Relaxed point defects in NdCoSi3 (I4mm)

Each is one defect in a periodic cell, named by the atoms that it adds and removes. Nearby atoms may have rearranged, and its site needn't be the most stable one. Unless it was free, the lattice is the bulk crystal's, which may come from another functional.

One interstitial H atom (Co2HNd2Si6), relaxed in r2SCAN with the lattice free:
11
Lattice="0.0012 -0.0622 9.5742 2.0868 -1.975 -14.3478 4.1698 4.1291 -0.026" pbc="T T T"
Nd 2.136 -1.921 -14.283
Si 4.165 0.095 -13.494
Co 2.091 -1.933 -11.026
Nd 4.127 0.119 -9.501
Si 2.096 -1.989 -8.768
Si 2.073 -0.001 -7.173
Co 4.167 0.136 -6.247
H 4.168 1.26 -5.241
Si 2.074 0.069 -2.414
Si 4.185 2.085 -2.417
Si 4.184 2.139 2.308
